Relaxed surfaces of AlGe8 (C2/m)

Miller indices refer to the conventional cell with roughly a = 7.1 Å, b = 4.1 Å, c = 28.5 Å, beta = 95.0°. A slab's termination, or an adsorbate's site, needn't be the most stable one. Unless it was free, the lattice is the bulk crystal's, which may come from another functional.

A (001) slab with AlGe4 beyond the crystal's formula (Al4Ge28), relaxed in r2SCAN:
32
Lattice="4.0745 0 0 2.0385 3.528 0 0 0 62.6933" pbc="T T F"
Al 4.031 2.326 7.507
Ge 6.068 3.502 7.671
Ge 6.064 3.499 10.191
Ge 1.988 1.147 11.017
Ge 1.99 1.148 13.478
Ge 4.027 2.324 14.277
Ge 4.026 2.324 16.738
Ge 6.064 3.5 17.534
Ge 6.063 3.499 19.996
Ge 1.987 1.147 20.79
Ge 1.989 1.148 23.252
Ge 4.026 2.324 24.049
Ge 3.989 2.302 26.513
Ge 6.025 3.477 27.313
Ge 0.295 0.17 29.745
Al 2.307 1.331 30.389
Al 5.656 3.264 32.304
Ge 1.554 0.897 32.949
Ge 1.937 1.118 35.381
Ge 3.973 2.293 36.181
Ge 3.936 2.272 38.644
Ge 5.973 3.447 39.441
Ge 5.975 3.448 41.903
Ge 1.899 1.096 42.698
Ge 1.899 1.096 45.16
Ge 3.936 2.272 45.955
Ge 3.935 2.271 48.417
Ge 5.973 3.447 49.215
Ge 5.974 3.448 51.676
Ge 1.899 1.096 52.502
Ge 1.894 1.093 55.023
Al 3.932 2.269 55.186
